Relaxed structures: PtAl with Zn on 2 of 12 Al sites

The cell and atoms relaxed within their starting symmetry. The learned potential PET-MAD chose the sites of any additives.

The crystal (Al10Pt12Zn2), relaxed in r2SCAN:
24
Lattice="6.9029 -0.0042 0.0041 -3.4551 5.9865 0.0024 0.005 0.0063 8.4447" pbc="T T T"
Al -1.734 4.245 0.431
Al 2.381 5.371 0.44
Al 2.793 2.369 0.454
Pt -0.003 5.974 1.264
Al -0.009 1.983 1.513
Pt 4.51 2.648 2.391
Pt 1.741 3.765 2.372
Pt -2.746 5.601 2.38
Al -0.623 4.375 3.246
Zn 5.183 0.257 3.287
Al 2.406 1.376 3.256
Pt 0.034 2.027 4.083
Al 3.427 4.021 4.328
Pt 4.085 1.643 5.219
Pt 1.012 4.545 5.227
Pt -1.699 5.739 5.182
Zn 6.244 0.369 6.049
Al 1.714 2.217 6.069
Al -1.097 3.341 6.066
Pt 3.443 3.973 6.953
Al 3.472 0.007 7.111
Pt 1.084 0.628 8.023
Pt 0.655 3.601 8.018
Pt 5.161 1.787 8.051
